Relaxed structures: Pm-3n Mo3Si(110) on F-43m ZnS(110)

2 cells of Mo3Si(110) on 3 of ZnS(110), with [1-10] along [1-1-2]; the film is strained by −4.8% and −4.8% in the plane and +3.5% along its normal. The learned potential PET-MAD placed the film on the substrate, for up to three pairs of terminations. DFT then relaxed up to 6 Å on each side of the interface, with the rest of the substrate held and the rest of the film rigid, and the same atoms of each slab alone.

The interface (48 Mo, 30 S, 16 Si and 30 Zn atoms), relaxed in r2SCAN+rVV10:
124
Lattice="3.7975 5.3705 0 -7.595 5.3705 0 0 0 46.08" pbc="T T F"
S -3.799 4.121 7.033
S -0.002 4.121 7.033
S -3.799 9.491 7.033
Zn -1.902 3.067 7.599
Zn 1.896 3.067 7.599
Zn -1.902 8.438 7.599
Zn -3.796 5.366 8.974
Zn 0.002 5.366 8.974
Zn -3.796 10.737 8.974
S -1.898 1.343 9.075
S -5.695 6.714 9.075
S -1.898 6.714 9.075
S -3.796 4.047 10.932
S 0.001 4.047 10.932
S -3.796 9.418 10.932
Zn -1.898 2.696 10.981
Zn 1.9 2.696 10.981
Zn -1.898 8.066 10.981
Zn 0 0 12.852
S -1.899 1.343 12.852
Zn -3.798 5.37 12.852
Zn 0 5.37 12.852
S -5.696 6.713 12.852
S -1.899 6.713 12.852
Zn -1.899 2.685 14.751
Zn 1.899 2.685 14.751
S -3.797 4.028 14.751
S 0 4.028 14.751
Zn -1.899 8.056 14.751
S -3.798 9.398 14.751
Zn 0 0 16.65
S -1.899 1.343 16.65
Zn -3.798 5.37 16.65
Zn 0 5.37 16.65
S -5.696 6.713 16.65
S -1.899 6.713 16.65
Zn -1.899 2.685 18.548
Zn 1.899 2.685 18.548
S -3.797 4.028 18.548
S 0 4.028 18.548
Zn -1.899 8.056 18.548
S -3.798 9.398 18.548
S -5.736 6.541 20.312
S -1.883 1.355 20.426
Zn -0.013 5.448 20.406
Zn 3.706 5.268 20.521
Zn -3.723 5.354 20.502
S -1.887 6.799 20.506
Zn 1.772 2.56 22.059
Zn -1.9 2.785 22.23
S 0.049 4.086 22.285
Zn -1.872 8.269 22.362
S -3.961 9.264 22.437
S -3.705 4.181 22.496
S -6.047 6.396 23.952
S -1.829 1.531 24.185
Zn 0.422 5.018 24.424
S -1.691 7.119 24.397
Zn -5.055 8.632 24.585
Zn -2.341 4.905 24.845
Mo 0.06 0.334 25.778
Mo -3.575 2.578 25.777
Mo -0.822 2.956 25.9
Mo -4.73 5.923 25.856
Mo -2.286 7.015 26.842
Mo 1.525 4.291 26.948
Mo -0.385 5.604 26.929
Mo -4.154 8.358 26.991
Mo -2.807 4.267 27.539
Mo 1.01 1.575 27.628
Mo -5.572 4.355 27.564
Mo -1.776 1.635 27.672
Si -0.385 7.683 28.535
Si -0.414 3.617 28.607
Si 3.443 5.001 28.615
Si -4.183 6.292 28.594
Mo 1.98 2.943 29.482
Mo -1.84 5.634 29.452
Mo 1.032 5.66 29.489
Mo -2.724 8.347 29.476
Mo -0.381 1.617 30.386
Mo -2.288 2.955 30.371
Mo -4.182 4.293 30.371
Mo -6.073 5.643 30.382
Mo 0.093 4.311 31.278
Mo 2.925 4.284 31.27
Mo -3.693 7.002 31.274
Mo -0.875 6.964 31.268
Si 1.512 2.285 32.172
Si -2.286 4.97 32.172
Si 1.511 6.313 32.172
Si -2.287 8.998 32.172
Mo 0.091 0.277 33.056
Mo -0.868 2.95 33.056
Mo -3.706 2.962 33.056
Mo -4.665 5.635 33.056
Mo 1.511 4.299 33.96
Mo -0.387 5.642 33.96
Mo -2.286 6.984 33.96
Mo -4.185 8.327 33.96
Mo -1.812 1.611 34.859
Mo 1.038 1.615 34.858
Mo -5.609 4.297 34.859
Mo -2.76 4.3 34.858
Si -0.385 3.631 35.727
Si 3.408 4.969 35.729
Si -4.182 6.316 35.727
Si -0.389 7.654 35.729
Mo 2.026 3.013 36.636
Mo 0.996 5.586 36.637
Mo -1.772 5.698 36.636
Mo -2.801 8.272 36.637
Mo -0.385 1.613 37.444
Mo -2.284 2.956 37.446
Mo -4.182 4.299 37.444
Mo -6.082 5.641 37.446
Mo 0.03 4.211 38.51
Mo 2.999 4.385 38.508
Mo -3.768 6.896 38.51
Mo -0.798 7.07 38.508
Si 1.522 2.291 39.125
Si -2.275 4.976 39.125
Si 1.508 6.303 39.124
Si -2.289 8.989 39.124

The strained slab of Pm-3n Mo3Si(110) alone (48 Mo and 16 Si atoms), relaxed in r2SCAN+rVV10:
64
Lattice="3.7975 5.3705 0 -7.595 5.3705 0 0 0 26.88" pbc="T T F"
Mo 0.037 0.238 6.805
Mo -3.761 2.923 6.806
Mo -0.85 3.004 6.806
Mo -4.647 5.689 6.806
Mo 1.492 4.306 7.775
Mo -0.406 5.649 7.777
Mo -2.306 6.991 7.775
Mo -4.204 8.334 7.777
Mo -1.817 1.639 8.465
Mo 1.005 1.602 8.464
Mo -5.615 4.325 8.465
Mo -2.793 4.287 8.464
Si -0.414 3.623 9.458
Si 3.399 4.989 9.458
Si -4.212 6.308 9.458
Si -0.399 7.674 9.458
Mo 1.957 2.949 10.338
Mo -1.841 5.634 10.338
Mo 1.028 5.663 10.338
Mo -2.77 8.348 10.338
Mo -0.406 1.621 11.231
Mo -2.305 2.963 11.231
Mo -4.204 4.306 11.231
Mo -6.103 5.649 11.231
Mo 0.076 4.317 12.137
Mo 2.908 4.295 12.137
Mo -3.722 7.002 12.137
Mo -0.889 6.98 12.137
Si 1.493 2.292 13.037
Si -2.305 4.977 13.037
Si 1.492 6.32 13.036
Si -2.305 9.005 13.036
Mo 0.073 0.284 13.921
Mo -3.725 2.969 13.921
Mo -0.886 2.957 13.92
Mo -4.684 5.642 13.92
Mo 1.492 4.306 14.824
Mo -0.406 5.649 14.825
Mo -2.305 6.991 14.824
Mo -4.203 8.334 14.825
Mo -1.831 1.619 15.723
Mo 1.019 1.622 15.722
Mo -5.628 4.304 15.723
Mo -2.779 4.307 15.722
Si -0.404 3.639 16.592
Si 3.39 4.977 16.593
Si -4.201 6.324 16.592
Si -0.408 7.662 16.593
Mo 2.007 3.02 17.501
Mo 0.978 5.594 17.501
Mo -1.79 5.705 17.501
Mo -2.82 8.279 17.501
Mo -0.403 1.621 18.309
Mo -2.303 2.963 18.31
Mo -4.201 4.306 18.309
Mo -6.1 5.648 18.31
Mo 0.011 4.218 19.375
Mo 2.981 4.392 19.373
Mo -3.786 6.904 19.375
Mo -0.817 7.077 19.373
Si 1.504 2.299 19.989
Si -2.294 4.984 19.989
Si 1.49 6.311 19.989
Si -2.308 8.996 19.989

The interface (48 Mo, 30 S, 16 Si and 30 Zn atoms), relaxed in r2SCAN+rVV10:
124
Lattice="3.7975 5.3705 0 -7.595 5.3705 0 0 0 46.08" pbc="T T F"
S -3.799 4.121 6.778
S -0.002 4.121 6.778
S -3.799 9.491 6.778
Zn -1.902 3.067 7.343
Zn 1.896 3.067 7.343
Zn -1.902 8.438 7.343
Zn -3.796 5.366 8.718
Zn 0.002 5.366 8.718
Zn -3.796 10.737 8.718
S -1.898 1.343 8.82
S -5.695 6.714 8.82
S -1.898 6.714 8.82
Zn -1.898 2.696 10.726
Zn 1.9 2.696 10.726
S -3.796 4.047 10.677
S 0.001 4.047 10.677
Zn -1.898 8.066 10.726
S -3.796 9.418 10.677
Zn 0 0 12.596
S -1.899 1.343 12.596
Zn -3.798 5.37 12.596
Zn 0 5.37 12.596
S -5.696 6.713 12.596
S -1.899 6.713 12.596
Zn -1.899 2.685 14.495
Zn 1.899 2.685 14.495
S -3.797 4.028 14.495
S 0 4.028 14.495
Zn -1.899 8.056 14.495
S -3.798 9.398 14.495
Zn 0 0 16.394
S -1.899 1.343 16.394
Zn -3.798 5.37 16.394
Zn 0 5.37 16.394
S -5.696 6.713 16.394
S -1.899 6.713 16.394
Zn -1.899 2.685 18.293
Zn 1.899 2.685 18.293
S -3.797 4.028 18.293
S 0 4.028 18.293
Zn -1.899 8.056 18.293
S -3.798 9.398 18.293
Zn -3.846 5.428 20.127
S 1.934 6.648 20.125
Zn -7.55 5.341 20.247
Zn 0.003 5.347 20.231
S -1.919 6.671 20.151
S -5.714 6.766 20.251
Zn -1.781 2.776 21.836
S -3.883 3.86 21.803
Zn 1.881 2.774 22.126
Zn -2.044 7.96 22.058
S 0.013 4.132 22.193
S -3.78 9.465 22.252
S -2.315 1.751 23.848
Zn -3.332 4.61 23.817
S -2.091 6.514 23.917
S -5.444 7.514 24.413
Zn -0.14 5.34 24.524
Zn -3.835 9.348 24.693
Si -0.999 1.223 25.475
Si -4.879 4.012 25.543
Mo -3.47 6.325 26.027
Mo -2.596 3.102 26.06
Mo -6.284 6.002 26.086
Mo 0.598 3.301 26.161
Mo 0.853 5.94 27.143
Mo -1.027 7.307 27.132
Mo 2.783 4.658 27.223
Mo -2.913 8.686 27.225
Mo -1.538 4.633 27.827
Mo -4.286 4.707 27.92
Mo -5.306 7.295 27.948
Mo -0.525 2.011 27.962
Si -2.911 2.646 28.818
Si 0.849 3.961 28.884
Si -6.701 5.334 28.879
Si -2.925 6.638 28.872
Mo -0.557 5.977 29.743
Mo -1.479 8.668 29.744
Mo 2.286 5.994 29.767
Mo -4.353 8.663 29.78
Mo 0.869 1.957 30.656
Mo -1.029 3.302 30.651
Mo -2.924 4.64 30.655
Mo -4.824 5.981 30.669
Mo 1.35 4.646 31.563
Mo -2.448 7.332 31.563
Mo 0.394 7.319 31.564
Mo -3.403 10.004 31.564
Si -1.027 1.283 32.448
Si -4.825 3.968 32.448
Si -1.028 5.312 32.448
Si -4.825 7.997 32.448
Mo -2.447 3.304 33.332
Mo 0.393 3.292 33.332
Mo -6.245 5.99 33.332
Mo -3.405 5.977 33.332
Mo 2.773 4.648 34.222
Mo 0.877 5.988 34.221
Mo -1.025 7.333 34.222
Mo -2.92 8.673 34.221
Mo -0.558 1.948 35.133
Mo -4.356 4.633 35.133
Mo -1.498 4.643 35.112
Mo -5.296 7.329 35.112
Si -2.921 2.634 35.978
Si 0.88 3.981 35.987
Si -6.718 5.319 35.978
Si -2.918 6.666 35.987
Mo -0.515 6.038 36.895
Mo -4.312 8.723 36.895
Mo 2.282 5.962 36.977
Mo -1.515 8.647 36.977
Mo 0.896 1.968 37.698
Mo -1.022 3.321 37.696
Mo -2.901 4.654 37.698
Mo -4.819 6.006 37.696
Mo 0.445 7.395 38.64
Mo -3.353 10.08 38.64
Mo 1.264 4.527 38.685
Mo -2.533 7.212 38.685
Si -1.004 5.345 39.417
Si -4.801 8.03 39.417

The strained slab of Pm-3n Mo3Si(110) alone (48 Mo and 16 Si atoms), relaxed in r2SCAN+rVV10:
64
Lattice="3.7975 5.3705 0 -7.595 5.3705 0 0 0 28" pbc="T T F"
Si -1.011 1.323 6.997
Si -4.808 4.009 6.997
Mo -2.552 3.171 7.707
Mo -6.349 5.857 7.707
Mo 0.432 3.363 7.768
Mo -3.366 6.048 7.768
Mo 2.777 4.674 8.719
Mo 0.888 6.012 8.726
Mo -1.021 7.359 8.72
Mo -2.909 8.697 8.726
Mo -1.504 4.652 9.373
Mo -5.302 7.337 9.373
Mo -0.51 2.03 9.507
Mo -4.308 4.715 9.507
Si -2.908 2.667 10.406
Si 0.874 3.988 10.439
Si -6.706 5.352 10.406
Si -2.923 6.673 10.439
Mo -0.562 5.985 11.305
Mo 2.301 6.004 11.316
Mo -4.36 8.67 11.305
Mo -1.497 8.689 11.316
Mo 0.875 1.972 12.199
Mo -1.027 3.316 12.2
Mo -2.923 4.657 12.199
Mo -4.825 6.002 12.2
Mo 1.346 4.657 13.114
Mo -2.452 7.342 13.114
Mo 0.39 7.33 13.115
Mo -3.407 10.015 13.115
Si -1.031 1.294 13.999
Si -4.829 3.979 13.999
Si -1.032 5.322 13.999
Si -4.829 8.008 13.999
Mo -2.451 3.315 14.883
Mo 0.389 3.302 14.883
Mo -6.249 6 14.883
Mo -3.409 5.987 14.883
Mo 2.769 4.658 15.773
Mo 0.874 5.999 15.773
Mo -1.029 7.343 15.773
Mo -2.924 8.684 15.773
Mo -0.562 1.958 16.684
Mo -4.36 4.644 16.684
Mo -1.502 4.654 16.663
Mo -5.3 7.339 16.663
Si -2.925 2.645 17.529
Si 0.876 3.992 17.538
Si -6.722 5.33 17.529
Si -2.922 6.677 17.538
Mo -0.519 6.048 18.446
Mo -4.316 8.734 18.446
Mo 2.278 5.972 18.529
Mo -1.519 8.657 18.529
Mo 0.892 1.979 19.249
Mo -1.026 3.332 19.247
Mo -2.905 4.664 19.249
Mo -4.823 6.017 19.247
Mo 1.26 4.537 20.236
Mo -2.537 7.223 20.236
Mo 0.441 7.406 20.191
Mo -3.356 10.091 20.191
Si -1.007 5.356 20.969
Si -4.805 8.041 20.969

The interface (48 Mo, 30 S, 16 Si and 30 Zn atoms), relaxed in r2SCAN+rVV10:
124
Lattice="3.7975 5.3705 0 -7.595 5.3705 0 0 0 46.08" pbc="T T F"
S -3.799 4.121 6.907
S -0.002 4.121 6.907
S -3.799 9.491 6.907
Zn -1.902 3.067 7.472
Zn 1.896 3.067 7.472
Zn -1.902 8.438 7.472
Zn -3.796 5.366 8.847
Zn 0.002 5.366 8.847
Zn -3.796 10.737 8.847
S -1.898 1.343 8.948
S -5.695 6.714 8.948
S -1.898 6.714 8.948
S -3.796 4.047 10.805
S 0.001 4.047 10.805
S -3.796 9.418 10.805
Zn -1.898 2.696 10.855
Zn 1.9 2.696 10.855
Zn -1.898 8.066 10.855
Zn 0 0 12.725
S -1.899 1.343 12.725
Zn -3.798 5.37 12.725
Zn 0 5.37 12.725
S -5.696 6.713 12.725
S -1.899 6.713 12.725
Zn -1.899 2.685 14.624
Zn 1.899 2.685 14.624
S -3.797 4.028 14.624
S 0 4.028 14.624
Zn -1.899 8.056 14.624
S -3.798 9.398 14.624
Zn 0 0 16.523
S -1.899 1.343 16.523
Zn -3.798 5.37 16.523
Zn 0 5.37 16.523
S -5.696 6.713 16.523
S -1.899 6.713 16.523
Zn -1.899 2.685 18.421
Zn 1.899 2.685 18.421
S -3.797 4.028 18.421
S 0 4.028 18.421
Zn -1.899 8.056 18.421
S -3.798 9.398 18.421
S -1.869 1.387 20.327
Zn -3.825 5.381 20.319
Zn 0.036 5.417 20.284
Zn 3.775 5.351 20.331
S -5.735 6.696 20.301
S -1.901 6.693 20.314
S -3.839 9.264 22.142
Zn 1.811 2.653 22.209
Zn -1.843 2.845 22.153
S -3.818 4.024 22.21
S 0.049 4.166 22.24
Zn -1.891 8.035 22.208
S -1.668 1.498 23.974
Zn 0.144 5.673 24.003
S -5.773 6.486 23.95
Zn -3.99 10.384 24.131
S -1.996 6.693 24.166
Zn -3.891 5.106 24.296
Si -6.659 6.412 26.044
Si -3.042 3.608 26.123
Si -2.953 7.712 26.12
Si 0.912 4.907 26.176
Mo -1.428 1.771 26.553
Mo -0.715 6.805 26.651
Mo -4.342 9.647 26.716
Mo -5.335 4.394 26.788
Mo 0.822 2.94 27.784
Mo -1.086 4.283 27.775
Mo -2.953 5.666 27.814
Mo -4.842 7.01 27.799
Mo -3.464 2.905 28.569
Mo -7.28 5.627 28.611
Mo 1.34 5.723 28.551
Mo -2.441 8.382 28.649
Si -1.08 2.288 29.537
Si -4.863 4.978 29.52
Si -1.041 6.327 29.52
Si -4.856 9.031 29.516
Mo -2.487 4.31 30.406
Mo 0.368 4.32 30.401
Mo -6.277 7.005 30.416
Mo -3.433 6.994 30.424
Mo 2.738 5.652 31.32
Mo 0.837 6.995 31.318
Mo -1.06 8.343 31.319
Mo -2.957 9.685 31.318
Mo -0.581 2.974 32.219
Mo -1.54 5.65 32.219
Mo -4.378 5.66 32.219
Mo -5.338 8.335 32.219
Si -2.959 3.641 33.104
Si 0.838 4.984 33.103
Si -6.757 6.327 33.104
Si -2.96 7.669 33.103
Mo -1.541 1.621 33.987
Mo -5.338 4.306 33.987
Mo -0.582 7.004 33.988
Mo -4.38 9.689 33.988
Mo 0.837 2.969 34.887
Mo -1.061 4.312 34.889
Mo -2.961 5.655 34.887
Mo -4.859 6.998 34.889
Mo -3.426 2.982 35.768
Mo 1.304 5.642 35.768
Mo -7.223 5.667 35.768
Mo -2.494 8.327 35.768
Si -1.062 2.297 36.628
Si -4.86 4.982 36.628
Si -1.058 6.33 36.629
Si -4.855 9.015 36.629
Mo -2.466 4.337 37.62
Mo 0.346 4.286 37.622
Mo -6.264 7.022 37.62
Mo -3.451 6.971 37.622
Mo 2.736 5.655 38.315
Mo 0.839 6.999 38.319
Mo -1.061 8.34 38.315
Mo -2.958 9.684 38.319
Mo -0.637 2.903 39.256
Mo -4.435 5.589 39.256
Mo -1.483 5.713 39.254
Mo -5.28 8.399 39.254

The strained slab of Pm-3n Mo3Si(110) alone (48 Mo and 16 Si atoms), relaxed in r2SCAN+rVV10:
64
Lattice="3.7975 5.3705 0 -7.595 5.3705 0 0 0 26.88" pbc="T T F"
Si -2.994 3.634 6.873
Si 0.851 5.043 6.873
Si -6.792 6.319 6.873
Si -2.947 7.729 6.873
Mo -1.5 1.719 7.443
Mo -5.298 4.404 7.443
Mo -0.644 6.958 7.443
Mo -4.441 9.643 7.443
Mo 0.827 2.996 8.494
Mo -1.072 4.339 8.494
Mo -2.971 5.681 8.494
Mo -4.869 7.024 8.494
Mo -3.486 2.939 9.332
Mo -7.283 5.624 9.332
Mo 1.342 5.738 9.332
Mo -2.456 8.423 9.332
Si -1.075 2.32 10.256
Si -4.873 5.006 10.256
Si -1.069 6.356 10.255
Si -4.867 9.042 10.255
Mo -2.493 4.343 11.14
Mo 0.348 4.334 11.14
Mo -6.29 7.028 11.14
Mo -3.449 7.019 11.14
Mo 2.725 5.681 12.048
Mo 0.826 7.024 12.048
Mo -1.072 8.366 12.048
Mo -2.971 9.709 12.048
Mo -1.552 5.676 12.95
Mo -5.349 8.361 12.95
Mo -0.593 3.001 12.95
Mo -4.39 5.686 12.95
Si -2.971 3.668 13.835
Si 0.826 5.01 13.834
Si -6.768 6.353 13.835
Si -2.971 7.696 13.834
Mo -1.552 1.647 14.718
Mo -5.35 4.333 14.718
Mo -0.594 7.03 14.719
Mo -4.391 9.715 14.719
Mo 0.825 2.996 15.618
Mo -1.073 4.339 15.62
Mo -2.972 5.681 15.618
Mo -4.87 7.024 15.62
Mo -3.437 3.008 16.498
Mo -7.235 5.693 16.498
Mo 1.292 5.668 16.498
Mo -2.505 8.353 16.498
Si -1.074 2.323 17.359
Si -4.871 5.008 17.359
Si -1.069 6.356 17.36
Si -4.867 9.041 17.36
Mo 0.335 4.312 18.353
Mo -2.478 4.363 18.351
Mo -6.275 7.048 18.351
Mo -3.463 6.997 18.353
Mo 2.725 5.681 19.045
Mo 0.828 7.025 19.05
Mo -1.073 8.367 19.045
Mo -2.97 9.71 19.05
Mo -0.649 2.93 19.987
Mo -4.446 5.615 19.987
Mo -1.494 5.739 19.984
Mo -5.292 8.425 19.984
